Relaxed structures: P6/mmm YSi2(10-11) on P63mc AlN(10-10)

5 cells of YSi2(10-11) on 7 of AlN(10-10), with [01-1-1] along [2-423]; the film is strained by +1.9% and −1.9% in the plane and +0.5% along its normal. The learned potential PET-MAD placed the film on the substrate, for up to three pairs of terminations. DFT then relaxed up to 6 Å on each side of the interface, with the rest of the substrate held and the rest of the film rigid, and the same atoms of each slab alone.

The interface (98 Al, 98 N, 50 Si and 25 Y atoms), relaxed in r2SCAN+rVV10:
271
Lattice="-6.2031 4.9718 0 -9.3047 -9.9436 0 0 0 44.8" pbc="T T F"
N -12.408 -6.856 7.102
N -9.306 -6.856 7.102
N -12.408 -1.884 7.102
N -9.306 -1.884 7.102
N -6.205 -1.884 7.102
N -3.103 -1.884 7.102
N -6.205 3.088 7.102
Al -12.409 -5.106 7.298
Al -9.308 -5.106 7.298
Al -6.206 -5.106 7.298
Al -9.308 -0.134 7.298
Al -6.206 -0.134 7.298
Al -3.104 -0.134 7.298
Al -6.206 4.838 7.298
Al -10.856 -7.439 7.868
Al -7.755 -7.439 7.868
N -13.96 -4.367 7.931
N -10.858 -4.367 7.931
N -7.757 -4.367 7.931
N -4.655 -4.367 7.931
Al -10.856 -2.468 7.868
Al -7.755 -2.468 7.868
Al -4.653 -2.468 7.868
N -7.757 0.605 7.931
N -4.655 0.605 7.931
N -1.553 0.605 7.931
Al -7.755 2.504 7.868
Al -4.653 2.504 7.868
N -10.857 -6.879 9.741
N -7.755 -6.879 9.741
N -10.857 -1.907 9.741
N -7.755 -1.907 9.741
N -4.654 -1.907 9.741
N -7.755 3.065 9.741
N -4.654 3.065 9.741
Al -13.958 -4.994 9.777
Al -10.857 -4.994 9.777
Al -7.755 -4.994 9.777
Al -10.857 -0.023 9.777
Al -7.755 -0.023 9.777
Al -4.654 -0.023 9.777
Al -1.552 -0.023 9.777
N -9.306 -9.357 10.628
Al -12.407 -7.454 10.624
Al -9.306 -7.454 10.624
N -12.408 -4.386 10.628
N -9.306 -4.386 10.628
N -6.205 -4.386 10.628
Al -12.407 -2.482 10.624
Al -9.306 -2.482 10.624
Al -6.204 -2.482 10.624
Al -3.103 -2.482 10.624
N -9.306 0.586 10.628
N -6.205 0.586 10.628
N -3.103 0.586 10.628
Al -6.204 2.489 10.624
N -12.406 -6.878 12.422
N -9.305 -6.878 12.422
Al -12.406 -4.98 12.422
Al -9.305 -4.98 12.422
Al -6.203 -4.98 12.422
N -12.406 -1.906 12.422
N -9.305 -1.906 12.422
N -6.203 -1.906 12.422
N -3.102 -1.906 12.422
Al -9.305 -0.008 12.422
Al -6.203 -0.008 12.422
Al -3.102 -0.008 12.422
N -6.203 3.066 12.422
Al -6.203 4.963 12.422
Al -10.856 -7.466 13.318
Al -7.754 -7.466 13.318
N -13.957 -4.392 13.318
N -10.856 -4.392 13.318
N -7.754 -4.392 13.318
N -4.652 -4.392 13.318
Al -10.856 -2.494 13.318
Al -7.754 -2.494 13.318
Al -4.652 -2.494 13.318
N -7.754 0.58 13.318
N -4.652 0.58 13.318
N -1.551 0.58 13.318
Al -7.754 2.477 13.318
Al -4.652 2.477 13.318
N -10.856 -6.878 15.108
N -7.754 -6.878 15.108
Al -13.957 -4.98 15.108
Al -10.855 -4.98 15.108
Al -7.754 -4.98 15.108
N -10.856 -1.906 15.108
N -7.754 -1.906 15.108
N -4.652 -1.906 15.108
Al -10.856 -0.008 15.108
Al -7.754 -0.008 15.108
Al -4.652 -0.008 15.108
Al -1.551 -0.008 15.108
N -7.754 3.066 15.108
N -4.652 3.066 15.108
N -9.305 -9.364 16.004
Al -9.305 -7.466 16.004
N -12.406 -4.392 16.004
N -9.305 -4.392 16.004
N -6.203 -4.392 16.004
Al -12.406 -2.494 16.004
Al -9.305 -2.494 16.004
Al -6.203 -2.494 16.004
Al -3.102 -2.494 16.004
N -9.305 0.58 16.004
N -6.203 0.58 16.004
N -3.102 0.58 16.004
Al -6.203 2.477 16.004
Al -3.102 2.477 16.004
N -12.406 -6.878 17.794
N -9.305 -6.878 17.794
Al -12.406 -4.98 17.794
Al -9.305 -4.98 17.794
Al -6.203 -4.98 17.794
N -12.406 -1.906 17.794
N -9.305 -1.906 17.794
N -6.203 -1.906 17.794
N -3.102 -1.906 17.794
Al -9.305 -0.008 17.794
Al -6.203 -0.008 17.794
Al -3.102 -0.008 17.794
N -6.203 3.066 17.794
Al -6.203 4.963 17.794
Al -10.856 -7.466 18.69
Al -7.754 -7.466 18.69
N -13.957 -4.392 18.69
N -10.856 -4.392 18.69
N -7.754 -4.392 18.69
N -4.652 -4.392 18.69
Al -10.856 -2.494 18.69
Al -7.754 -2.494 18.69
Al -4.652 -2.494 18.69
N -7.754 0.58 18.69
N -4.652 0.58 18.69
N -1.551 0.58 18.69
Al -7.754 2.477 18.69
Al -4.652 2.477 18.69
N -10.856 -6.877 20.481
N -7.753 -6.875 20.48
Al -13.95 -4.972 20.5
Al -10.835 -4.982 20.485
Al -7.747 -4.977 20.49
Al -4.657 -4.972 20.495
N -10.868 -1.899 20.483
N -7.76 -1.902 20.472
N -4.652 -1.904 20.484
Al -7.766 -0.003 20.48
Al -4.658 -0.006 20.48
Al -1.554 -0.006 20.478
N -7.773 3.068 20.474
N -4.634 3.066 20.491
Al -9.311 -2.495 21.345
Al -6.212 2.468 21.323
N -9.32 -9.361 21.36
Al -9.308 -7.473 21.362
N -12.368 -4.393 21.375
N -9.287 -4.389 21.402
N -6.2 -4.387 21.411
Al -12.419 -2.501 21.377
Al -6.206 -2.488 21.36
Al -3.109 -2.485 21.391
N -9.312 0.6 21.394
N -6.215 0.579 21.359
N -3.108 0.57 21.382
Al -3.083 2.468 21.394
N -6.209 -1.858 23.131
N -9.333 -1.83 23.106
N -6.24 3.056 23.076
N -12.324 -6.877 23.238
N -9.315 -6.863 23.152
Al -12.37 -4.98 23.185
Al -9.225 -4.967 23.227
Al -6.269 -4.953 23.233
N -12.474 -1.883 23.198
N -3.131 -1.932 23.236
Al -9.285 0.049 23.199
Al -6.225 0.036 23.171
Al -3.095 -0.022 23.181
Al -6.221 4.931 23.178
N -13.939 -4.469 23.903
Al -7.835 -7.634 24.002
N -10.789 -4.306 24.045
Al -10.868 -2.411 23.978
Al -7.795 -2.417 23.965
N -4.654 0.706 23.962
Al -4.686 2.623 23.977
Al -10.787 -7.638 24.067
N -4.668 -4.411 24.131
N -7.733 -4.255 24.13
Al -4.713 -2.477 24.105
N -1.574 0.45 24.09
N -7.75 0.583 24.113
Al -7.709 2.451 24.055
Si -10.676 -4.26 25.844
Si -10.962 -0.142 25.835
Si -4.61 0.7 25.767
Si -9.389 -7.776 26.269
Si -5.385 -1.484 26.32
Si -5.827 2.708 26.332
Si -9.737 -2.065 26.44
Y -7.689 0.323 26.505
Y -7.322 -3.757 26.607
Y -2.054 -0.436 26.616
Y -12.218 -6.525 26.919
Si -3.905 -3.118 27.004
Y -12.759 -2.476 26.964
Si -14.726 -4.894 27.116
Si -9.348 -5.694 27.259
Si -8.514 -1.775 28.63
Si -3.424 1.194 28.778
Si -7.683 -5.602 28.95
Si -2.649 -2.76 28.927
Si -13.289 -4.661 28.98
Y -9.629 -8.021 29.384
Y -5.213 -1.21 29.354
Y -10.828 -0.098 29.43
Y -5.887 2.87 29.383
Y -10.266 -4.055 29.483
Si -7.728 0.299 29.644
Si -7.245 -3.439 29.717
Si -2.219 -0.57 29.719
Si -12.252 -6.612 29.797
Si -12.831 -2.511 29.822
Si -10.705 -6.15 31.538
Si -5.743 -3.167 31.538
Si -11.326 -2.172 31.538
Si -0.78 -0.184 31.538
Si -6.363 0.811 31.538
Y -7.679 -5.589 31.987
Y -13.262 -4.595 31.987
Y -2.717 -2.606 31.987
Y -8.3 -1.612 31.987
Y -3.337 1.372 31.987
Si -9.61 -8.008 32.433
Si -10.23 -4.03 32.433
Si -5.267 -1.047 32.433
Si -10.85 -0.053 32.433
Si -5.888 2.93 32.433
Si -8.039 -7.652 34.161
Si -8.66 -3.674 34.161
Si -3.697 -0.691 34.161
Si -9.28 0.303 34.161
Si -4.318 3.286 34.161
Y -10.599 -6.109 34.611
Y -5.636 -3.126 34.611
Y -11.219 -2.132 34.611
Y -0.674 -0.143 34.611
Y -6.257 0.852 34.611
Si -7.506 -5.515 35.018
Si -13.089 -4.52 35.018
Si -2.544 -2.532 35.018
Si -8.127 -1.537 35.018
Si -3.164 1.446 35.018
Si -11.179 -8.224 37.011
Si -6.216 -5.241 37.011
Si -11.799 -4.247 37.011
Si -6.837 -1.264 37.011
Si -7.457 2.714 37.011
Y -8.126 -7.649 37.072
Y -8.746 -3.671 37.072
Y -3.784 -0.688 37.072
Y -9.366 0.306 37.072
Y -4.404 3.289 37.072
Si -10.526 -6.068 37.782
Si -5.563 -3.084 37.782
Si -11.146 -2.09 37.782
Si -0.6 -0.101 37.782
Si -6.183 0.893 37.782

The strained slab of P6/mmm YSi2(10-11) alone (50 Si and 25 Y atoms), relaxed in r2SCAN+rVV10:
75
Lattice="-6.2031 4.9718 0 -9.3047 -9.9436 0 0 0 25.6" pbc="T T F"
Si -9.611 -8.198 7.03
Si -10.232 -4.22 7.03
Si -5.27 -1.238 7.03
Si -10.853 -0.243 7.03
Si -5.89 2.74 7.03
Y -12.014 -6.617 7.688
Si -8.911 -6.026 7.712
Si -14.494 -5.031 7.712
Y -7.052 -3.633 7.688
Si -3.948 -3.042 7.711
Y -12.635 -2.639 7.688
Si -9.531 -2.048 7.712
Y -2.089 -0.65 7.688
Y -7.672 0.344 7.688
Si -4.568 0.935 7.711
Si -7.688 -5.737 9.76
Si -13.27 -4.743 9.76
Si -2.725 -2.754 9.76
Si -8.308 -1.759 9.76
Si -3.346 1.224 9.76
Y -9.552 -8.119 10.182
Y -10.172 -4.141 10.182
Y -5.21 -1.158 10.182
Y -10.792 -0.164 10.182
Y -5.83 2.819 10.182
Si -12.088 -6.58 10.564
Si -7.126 -3.596 10.564
Si -12.709 -2.602 10.564
Si -2.163 -0.613 10.564
Si -7.746 0.381 10.564
Si -10.63 -6.171 12.36
Si -5.668 -3.188 12.36
Si -11.251 -2.193 12.36
Si -0.705 -0.205 12.36
Si -6.288 0.79 12.36
Y -7.604 -5.61 12.809
Y -13.187 -4.615 12.809
Y -2.642 -2.627 12.809
Y -8.225 -1.632 12.809
Y -3.262 1.351 12.809
Si -9.534 -8.028 13.255
Si -10.155 -4.051 13.255
Si -5.192 -1.068 13.255
Si -10.775 -0.074 13.255
Si -5.813 2.909 13.255
Si -7.964 -7.673 14.982
Si -8.585 -3.695 14.982
Si -3.622 -0.712 14.982
Si -9.205 0.282 14.982
Si -4.243 3.265 14.982
Y -10.524 -6.13 15.433
Y -5.561 -3.147 15.433
Y -11.144 -2.152 15.433
Y -0.599 -0.164 15.433
Y -6.182 0.831 15.433
Si -7.431 -5.536 15.84
Si -13.014 -4.541 15.84
Si -2.469 -2.553 15.84
Si -8.052 -1.558 15.84
Si -3.089 1.425 15.84
Si -11.104 -8.245 17.833
Si -6.141 -5.262 17.833
Si -11.724 -4.268 17.833
Si -6.762 -1.284 17.833
Si -7.382 2.693 17.833
Y -8.051 -7.67 17.894
Y -8.671 -3.692 17.894
Y -3.709 -0.709 17.894
Y -9.291 0.285 17.894
Y -4.329 3.268 17.894
Si -10.451 -6.088 18.604
Si -5.488 -3.105 18.604
Si -11.071 -2.111 18.604
Si -0.525 -0.122 18.604
Si -6.108 0.872 18.604
